Relaxed surfaces of PtNi (P-3m1)

Miller indices refer to the conventional cell with roughly a = 2.7 Å, c = 12.7 Å. A slab's termination, or an adsorbate's site, needn't be the most stable one. Unless it was free, the lattice is the bulk crystal's, which may come from another functional.

A (0001) slab with H2O added as an adsorbate (H2Ni24OPt24, net moment 0.2 μB), relaxed in r2SCAN with the first 40 atoms held:
51
Lattice="5.3567 0 0 -2.6784 4.639 0 0 0 37.6157" pbc="T T F"
Pt 0 0 5.865
Pt 2.678 0 5.865
Pt -1.339 2.32 5.865
Pt 1.339 2.32 5.865
Pt 1.339 0.773 8.326
Pt 4.018 0.773 8.326
Pt 0 3.093 8.326
Pt 2.678 3.093 8.326
Ni 0 1.546 10.397
Ni 2.678 1.546 10.397
Ni -1.339 3.866 10.397
Ni 1.339 3.866 10.397
Ni 0 0 12.321
Ni 2.678 0 12.321
Ni -1.339 2.32 12.321
Ni 1.339 2.32 12.321
Ni 1.339 0.773 14.245
Ni 4.018 0.773 14.245
Ni 0 3.093 14.245
Ni 2.678 3.093 14.245
Pt 0 1.546 16.333
Pt 2.678 1.546 16.333
Pt -1.339 3.866 16.333
Pt 1.339 3.866 16.333
Pt 0 0 18.783
Pt 2.678 0 18.783
Pt -1.339 2.32 18.783
Pt 1.339 2.32 18.783
Pt 1.339 0.773 21.232
Pt 4.018 0.773 21.232
Pt 0 3.093 21.232
Pt 2.678 3.093 21.232
Ni 0 1.546 23.32
Ni 2.678 1.546 23.32
Ni -1.339 3.866 23.32
Ni 1.339 3.866 23.32
Ni 0 0 25.244
Ni 2.678 0 25.244
Ni -1.339 2.32 25.244
Ni 1.339 2.32 25.244
Ni 0 3.083 27.148
Ni 2.678 3.093 27.141
Ni 1.331 0.777 27.15
Ni 4.026 0.777 27.15
Pt 2.678 1.548 29.243
Pt -1.339 3.866 29.242
Pt 1.339 3.866 29.242
Pt 0 1.551 29.263
H 0.759 0.744 31.935
H 4.598 0.744 31.935
O 0 1.337 31.998

A (0001) slab with H2O added as an adsorbate (H2Ni24OPt24, net moment 0.1 μB), relaxed in r2SCAN with the first 40 atoms held:
51
Lattice="5.3567 0 0 -2.6784 4.639 0 0 0 37.6157" pbc="T T F"
Pt 0 1.546 5.879
Pt 2.678 1.546 5.879
Pt -1.339 3.866 5.879
Pt 1.339 3.866 5.879
Ni 1.339 0.773 7.962
Ni 4.018 0.773 7.962
Ni 0 3.093 7.962
Ni 2.678 3.093 7.962
Ni 0 0 9.872
Ni 2.678 0 9.872
Ni -1.339 2.32 9.872
Ni 1.339 2.32 9.872
Ni 0 1.546 11.796
Ni 2.678 1.546 11.796
Ni -1.339 3.866 11.796
Ni 1.339 3.866 11.796
Pt 1.339 0.773 13.883
Pt 4.018 0.773 13.883
Pt 0 3.093 13.883
Pt 2.678 3.093 13.883
Pt 0 0 16.333
Pt 2.678 0 16.333
Pt -1.339 2.32 16.333
Pt 1.339 2.32 16.333
Pt 0 1.546 18.783
Pt 2.678 1.546 18.783
Pt -1.339 3.866 18.783
Pt 1.339 3.866 18.783
Ni 1.339 0.773 20.87
Ni 4.018 0.773 20.87
Ni 0 3.093 20.87
Ni 2.678 3.093 20.87
Ni 0 0 22.794
Ni 2.678 0 22.794
Ni -1.339 2.32 22.794
Ni 1.339 2.32 22.794
Ni 0 1.546 24.718
Ni 2.678 1.546 24.718
Ni -1.339 3.866 24.718
Ni 1.339 3.866 24.718
Pt 1.339 0.774 26.795
Pt 4.018 0.774 26.795
Pt 0 3.091 26.791
Pt 2.678 3.094 26.795
Pt 2.678 0.027 29.223
Pt -1.34 2.34 29.246
Pt 1.34 2.34 29.246
Pt 0 0.02 29.252
H -0.761 3.823 31.754
H 0.761 3.823 31.754
O 0 4.417 31.809

A (0001) slab with H2O added as an adsorbate (H2Ni24OPt24, net moment 0.2 μB), relaxed in r2SCAN with the first 40 atoms held:
51
Lattice="5.3567 0 0 -2.6784 4.639 0 0 0 37.6157" pbc="T T F"
Pt 0 1.546 5.879
Pt 2.678 1.546 5.879
Pt -1.339 3.866 5.879
Pt 1.339 3.866 5.879
Ni 1.339 0.773 7.962
Ni 4.018 0.773 7.962
Ni 0 3.093 7.962
Ni 2.678 3.093 7.962
Ni 0 0 9.872
Ni 2.678 0 9.872
Ni -1.339 2.32 9.872
Ni 1.339 2.32 9.872
Ni 0 1.546 11.796
Ni 2.678 1.546 11.796
Ni -1.339 3.866 11.796
Ni 1.339 3.866 11.796
Pt 1.339 0.773 13.883
Pt 4.018 0.773 13.883
Pt 0 3.093 13.883
Pt 2.678 3.093 13.883
Pt 0 0 16.333
Pt 2.678 0 16.333
Pt -1.339 2.32 16.333
Pt 1.339 2.32 16.333
Pt 0 1.546 18.783
Pt 2.678 1.546 18.783
Pt -1.339 3.866 18.783
Pt 1.339 3.866 18.783
Ni 1.339 0.773 20.87
Ni 4.018 0.773 20.87
Ni 0 3.093 20.87
Ni 2.678 3.093 20.87
Ni 0 0 22.794
Ni 2.678 0 22.794
Ni -1.339 2.32 22.794
Ni 1.339 2.32 22.794
Ni 0 1.546 24.718
Ni 2.678 1.546 24.718
Ni -1.339 3.866 24.718
Ni 1.339 3.866 24.718
Pt 1.339 0.773 26.793
Pt 4.017 0.773 26.793
Pt 0 3.093 26.791
Pt 2.678 3.092 26.794
Pt 0 0 29.24
Pt 2.678 0.001 29.244
Pt -1.337 2.321 29.237
Pt 1.337 2.321 29.237
H 0.757 1.153 32.13
H 4.599 1.153 32.13
O 0 1.731 32.267

A (0001) slab with NH3 added as an adsorbate (H3NNi24Pt24, net moment 0.1 μB), relaxed in r2SCAN with the first 40 atoms held:
52
Lattice="5.3567 0 0 -2.6784 4.639 0 0 0 37.6157" pbc="T T F"
Pt 0 1.546 5.879
Pt 2.678 1.546 5.879
Pt -1.339 3.866 5.879
Pt 1.339 3.866 5.879
Ni 1.339 0.773 7.962
Ni 4.018 0.773 7.962
Ni 0 3.093 7.962
Ni 2.678 3.093 7.962
Ni 0 0 9.872
Ni 2.678 0 9.872
Ni -1.339 2.32 9.872
Ni 1.339 2.32 9.872
Ni 0 1.546 11.796
Ni 2.678 1.546 11.796
Ni -1.339 3.866 11.796
Ni 1.339 3.866 11.796
Pt 1.339 0.773 13.883
Pt 4.018 0.773 13.883
Pt 0 3.093 13.883
Pt 2.678 3.093 13.883
Pt 0 0 16.333
Pt 2.678 0 16.333
Pt -1.339 2.32 16.333
Pt 1.339 2.32 16.333
Pt 0 1.546 18.783
Pt 2.678 1.546 18.783
Pt -1.339 3.866 18.783
Pt 1.339 3.866 18.783
Ni 1.339 0.773 20.87
Ni 4.018 0.773 20.87
Ni 0 3.093 20.87
Ni 2.678 3.093 20.87
Ni 0 0 22.794
Ni 2.678 0 22.794
Ni -1.339 2.32 22.794
Ni 1.339 2.32 22.794
Ni 0 1.546 24.718
Ni 2.678 1.546 24.718
Ni -1.339 3.866 24.718
Ni 1.339 3.866 24.718
Pt 1.341 0.774 26.803
Pt 4.016 0.775 26.803
Pt 0 3.093 26.802
Pt 2.678 3.09 26.803
Pt 0 0 29.249
Pt -1.338 2.321 29.27
Pt 1.338 2.319 29.27
Pt 0.001 4.638 29.27
N 0 0 31.395
H 0.969 0.014 31.691
H 4.86 0.833 31.691
H 2.206 3.793 31.691
